Relaxed surfaces of NiCuSb2 (Pnnm)

Miller indices refer to the conventional cell with roughly a = 5.1 Å, b = 7.0 Å, c = 4.1 Å. A slab's termination, or an adsorbate's site, needn't be the most stable one. Unless it was free, the lattice is the bulk crystal's, which may come from another functional.

A (121) slab (20 Cu, 20 Ni and 40 Sb atoms), relaxed in r2SCAN:
80
Lattice="9.587 0 0 1.9541 12.863 0 0 0 26.0636" pbc="T T F"
Sb 6.854 3.816 7.273
Sb 7.706 10.154 7.484
Sb 6.956 0.868 8.005
Sb 8.371 7.277 8.036
Cu 9.177 4.695 8.339
Cu 9.959 11.175 8.31
Sb 0.811 2.334 8.421
Cu 4.557 4.634 8.448
Cu 5.478 11.101 8.443
Sb 1.691 8.83 8.468
Sb 3.003 11.517 9.024
Sb 2.058 5.149 9.196
Ni 6.892 5.465 9.202
Ni 8.937 0.392 9.543
Sb 4.248 0.492 9.492
Ni 7.959 2.834 9.589
Sb 5.03 6.995 9.647
Ni 3.131 2.829 9.65
Ni 8.954 9.219 9.659
Ni 4.091 9.33 9.746
Sb 6.534 9.921 10.439
Sb 5.551 3.475 10.495
Cu 1.672 1.028 10.612
Cu 2.611 7.496 10.63
Cu 6.553 1.016 10.68
Cu 7.489 7.457 10.727
Sb 9.506 11.412 10.913
Sb 8.616 4.999 10.957
Sb 8.914 1.666 11.745
Sb 9.881 8.024 11.718
Ni 1.428 5.602 11.767
Ni 6.125 5.685 11.826
Ni 2.348 12.039 11.755
Ni 7.106 12.113 11.781
Sb 2.407 3.192 12.059
Sb 3.381 9.664 12.123
Sb 4.756 12.732 12.71
Sb 3.797 6.32 12.762
Cu 4.802 3.841 13.032
Cu 9.596 3.841 13.032
Cu 5.779 10.273 13.032
Cu 10.573 10.273 13.032
Sb 5.807 1.363 13.302
Sb 6.803 7.813 13.353
Sb 8.178 10.882 13.941
Sb 7.197 4.491 14.005
Ni 3.479 1.997 14.238
Ni 8.177 2.081 14.297
Sb 10.277 6.017 14.318
Ni 4.453 8.433 14.283
Ni 9.21 8.507 14.309
Sb 11.264 12.522 14.346
Sb 0.989 2.684 15.106
Sb 2.052 9.134 15.15
Cu 2.115 0.226 15.336
Cu 6.993 0.187 15.433
Cu 3.051 6.666 15.383
Cu 7.932 6.655 15.452
Sb 4.053 4.208 15.568
Sb 5.024 10.625 15.624
Ni 7.467 11.215 16.318
Sb 4.574 0.688 16.417
Ni 6.473 4.853 16.413
Ni 2.605 11.326 16.405
Ni 1.646 4.848 16.475
Ni 10.254 7.291 16.52
Sb 5.356 7.19 16.571
Ni 2.712 2.217 16.862
Sb 7.547 2.534 16.868
Sb 8.556 9.028 17.039
Cu 5.047 3.049 17.616
Sb 8.793 5.349 17.642
Cu 6.081 9.445 17.621
Sb 9.867 11.715 17.595
Cu 10.014 2.988 17.725
Cu 1.6 9.37 17.754
Sb 1.233 0.406 18.028
Sb 2.648 6.815 18.058
Sb 3.852 10.392 18.579
Sb 2.75 3.867 18.791

A (121) slab (10 Cu, 10 Ni and 20 Sb atoms), relaxed in r2SCAN with the first 13 atoms held:
40
Lattice="6.5053 0 0 -1.4399 9.4783 0 0 0 25.847" pbc="T T F"
Sb -1.028 9.269 10.851
Sb 3.665 0.664 11.637
Cu 5.959 2.048 11.853
Cu 5.239 6.787 11.853
Sb 1.748 3.432 12.07
Sb 5 4.304 12.856
Ni 1.44 0.986 13.032
Ni 0.72 5.725 13.032
Sb 2.945 7.146 13.207
Sb -0.308 8.019 13.994
Cu 2.706 4.664 14.21
Cu 1.986 9.403 14.21
Sb 5.72 1.309 14.427
Cu 4.575 6.281 7.37
Sb 0.177 7.712 7.409
Cu 5.003 1.402 7.573
Sb 3.535 8.446 8.063
Ni 0.649 0.444 8.447
Sb 2.715 2.004 8.419
Ni -0.047 5.419 8.61
Sb -0.345 2.928 9.139
Cu 1.936 4.195 9.548
Cu 1.292 8.984 9.478
Sb 4.169 5.513 9.748
Sb 1.063 6.514 10.514
Ni 3.951 3.08 10.705
Ni 3.263 7.881 10.689
Sb 2.478 2.206 15.086
Ni 4.701 3.536 15.325
Ni 3.982 8.379 15.37
Sb 0.412 4.954 15.54
Sb 3.845 5.719 16.521
Cu -0.506 7.261 16.502
Cu 0.129 2.521 16.602
Sb 1.772 8.725 16.969
Ni 1.575 6.169 17.325
Ni 2.215 1.544 17.443
Sb 0.073 0.025 17.501
Sb 4.308 2.936 17.894
Sb 1.509 3.903 18.459

A (111) slab (16 Cu, 16 Ni and 32 Sb atoms), relaxed in r2SCAN:
64
Lattice="8.1282 0 0 4.0743 12.3629 0 0 0 25.8485" pbc="T T F"
Cu 2.011 2.238 7.651
Sb 4.104 10.789 8.238
Sb 6.132 4.626 8.263
Sb 2.071 4.666 8.287
Sb 8.149 10.724 8.372
Sb 10.028 7.936 8.514
Cu 4.085 6.214 8.618
Sb 6.256 7.747 8.618
Sb 4.164 1.644 8.743
Cu 10.164 12.327 8.701
Ni 2.079 0.002 8.822
Sb 8.086 1.524 8.866
Ni 8.204 6.171 8.875
Ni 4.07 8.49 9.701
Ni 4.14 4.028 10.02
Cu 8.101 3.982 9.998
Cu 6.067 10.178 9.994
Ni 10.201 10.21 10.053
Sb 4.087 6.355 11.233
Sb 6.096 0.177 11.327
Sb 2.035 0.262 11.283
Sb 8.164 6.471 11.292
Ni 6.133 8.099 11.416
Cu 10.193 8.118 11.41
Cu 4.067 1.913 11.469
Ni 8.156 1.906 11.488
Sb 2.056 3.673 11.617
Sb 8.14 9.853 11.618
Sb 6.115 3.558 11.711
Sb 4.096 9.865 11.817
Ni 2.076 6.024 12.895
Cu 6.108 5.957 12.864
Cu 4.088 12.229 12.985
Ni 8.119 12.161 12.953
Sb 6.1 8.321 14.031
Sb 8.135 2.264 14.138
Sb 4.065 2.15 14.232
Sb 10.184 8.333 14.23
Cu 2.055 3.91 14.38
Ni 6.094 3.917 14.361
Ni 4.063 10.087 14.433
Cu 8.131 10.067 14.439
Sb 8.154 5.646 14.522
Sb 4.087 5.561 14.566
Sb 10.16 11.714 14.556
Sb 6.109 11.83 14.616
Ni 1.982 1.795 15.828
Ni 8.123 7.976 15.795
Cu 6.148 1.841 15.851
Cu 4.129 8.008 15.854
Ni 6.125 9.696 16.147
Sb 6.163 4.299 16.982
Ni 4.042 5.821 17.027
Ni 10.12 12.015 16.974
Sb 1.958 4.179 17.106
Cu 8.161 5.859 17.147
Sb 3.94 10.438 17.231
Cu 6.111 11.971 17.23
Sb 8.296 10.249 17.334
Sb 10.175 7.462 17.477
Sb 4.05 1.156 17.562
Sb 8.118 1.197 17.585
Sb 6.091 7.397 17.61
Cu 4.111 3.585 18.197

A (010) slab (4 Cu, 4 Ni and 8 Sb atoms), relaxed in r2SCAN:
16
Lattice="4.059 0 0 0 5.0836 0 0 0 27.1897" pbc="T T F"
Sb 0 1.399 7.304
Cu 2.03 5.058 8.323
Ni 2.03 2.445 8.535
Sb 0 3.765 9.316
Sb 2.03 1.221 10.772
Cu 0 2.57 11.808
Ni 0 0.031 11.899
Sb 2.03 3.844 12.956
Sb 0 1.302 14.234
Ni 2.03 2.573 15.291
Cu 2.03 0.029 15.382
Sb 0 3.763 16.418
Sb 2.03 1.224 17.873
Ni 0 4.987 18.655
Cu 0 2.517 18.867
Sb 2.03 3.94 19.886

A (120) slab (16 Cu, 16 Ni and 32 Sb atoms), relaxed in r2SCAN:
64
Lattice="8.1181 0 0 0 12.3679 0 0 0 25.8583" pbc="T T F"
Cu 0.029 1.923 7.577
Sb 6.106 5.517 8.264
Sb 2.017 5.56 8.268
Sb 0.044 11.896 8.358
Sb 4.016 11.983 8.352
Sb 5.941 2.446 8.619
Sb 7.993 8.607 8.644
Sb 4.162 8.662 8.66
Cu 2.034 10.245 8.671
Cu 6.085 10.371 8.682
Sb 2.163 2.411 8.782
Ni 0.014 4.026 8.846
Ni 4.042 4.088 8.862
Ni 2.019 7.862 9.657
Cu 4.085 6.296 9.958
Cu 8.102 6.254 9.979
Ni 2.058 0.028 10.081
Ni 6.054 0.047 10.073
Sb 6.073 9.968 11.218
Cu 6.086 2.227 11.294
Sb 0.036 3.879 11.31
Sb 4.036 3.93 11.346
Sb 2.04 10.036 11.262
Ni 0.013 8.365 11.416
Cu 2.038 2.133 11.488
Ni 4.04 8.354 11.452
Sb 8.096 0.433 11.629
Sb 4.081 0.42 11.686
Sb 6.088 6.665 11.658
Sb 2.032 6.646 11.863
Ni 2.034 4.259 12.948
Ni 6.093 4.269 12.91
Cu 4.057 10.435 12.949
Cu 8.116 10.461 12.909
Sb 6.091 1.881 13.995
Sb 2.029 1.862 14.2
Sb 0.022 8.108 14.172
Sb 4.037 8.095 14.23
Ni 4.072 0.162 14.442
Ni 8.099 0.174 14.407
Cu 6.097 6.395 14.371
Sb 4.095 4.648 14.548
Sb 8.095 4.598 14.512
Cu 2.027 6.301 14.564
Sb 2.014 10.927 14.64
Sb 6.099 10.86 14.596
Ni 1.995 8.48 15.786
Ni 6.117 8.499 15.777
Cu 0.026 2.231 15.901
Cu 4.043 2.273 15.879
Ni 6.079 0.665 16.201
Ni 8.101 4.44 16.996
Ni 4.073 4.501 17.012
Sb 6.222 6.116 17.076
Sb 1.882 6.082 17.239
Cu 2.026 10.524 17.176
Cu 6.093 10.65 17.187
Sb 0.103 12.234 17.199
Sb 3.934 12.289 17.215
Sb 8.075 8.913 17.506
Sb 4.103 8.999 17.5
Sb 2.047 3.01 17.594
Sb 6.076 2.967 17.59
Cu 4.088 6.604 18.282
